Computed properties of V12ZnHg3N2 (I4mm)

This crystal was modelled from Ni6Zn2N (P4/mmm; itself a constructed crystal) by replacing Ni by V, then replacing 75% of the Zn by Hg in an ordered pattern.

How was it computed?
Structure relaxed by r2SCAN in the program VASP. Relaxed separately: PBEsol (Quantum ESPRESSO) and the machine-learned potential SevenNet-0.

Computing times, on virtual CPUs of a shared Intel Xeon server
Method | k-points | One run
r2SCAN (VASP) | 6×6×6 | not given
PBEsol (Quantum ESPRESSO) | 6×6×6 | 3.8 min on 16 CPUs
SevenNet-0 | n/a | 1.2 s on 1 CPU
One run is the wall time to compute the 18-atom cell from scratch, at fixed geometry with those k-points, plus any analysis of its bands, orbitals and charges, which differs between methods.

The density of states is a broadened average over interpolated bands, and can be 20% or more from the value at the Fermi level itself.

Where are the atoms?
The crystal is tetragonal, I4mm (No. 107), with a = 5.776 Å, c = 14.326 Å. Its sites are N 4b (0, 1/2, 0.0020); V 8c (0.263, 0.263, 0.2533), 8c (0.256, 0.256, 0.4950), 4b (0, 1/2, 0.1425), 4b (0, 1/2, 0.3608); Hg 2a (0, 0, 0.1306), 2a (0, 0, 0.6181), 2a (0, 0, 0.3707); Zn 2a (0, 0, 0.8766).

What does the calculation predict?
Property | r2SCAN | PBEsol | SevenNet-0
Formation energy (eV/atom) | −0.240 | −0.285 | −0.153
Volume per atom (Å³) | 13.27 | 12.93 | 13.75
Bulk modulus (GPa) | n/a | n/a | 165
Density of states within 0.4 eV of E_F (states/eV per atom) | 0.84 | 0.88 | n/a

It has no band gap in r2SCAN, and the states at the Fermi level are mainly V d.

What is known of its stability?
At 0 K, SevenNet-0 finds it unstable, with imaginary vibration in a supercell of 72 atoms (down to 53i cm⁻¹). Its r2SCAN energy of mixing from V6Zn2N and V6Hg2N in the P4/mmm structure is −5 meV/atom.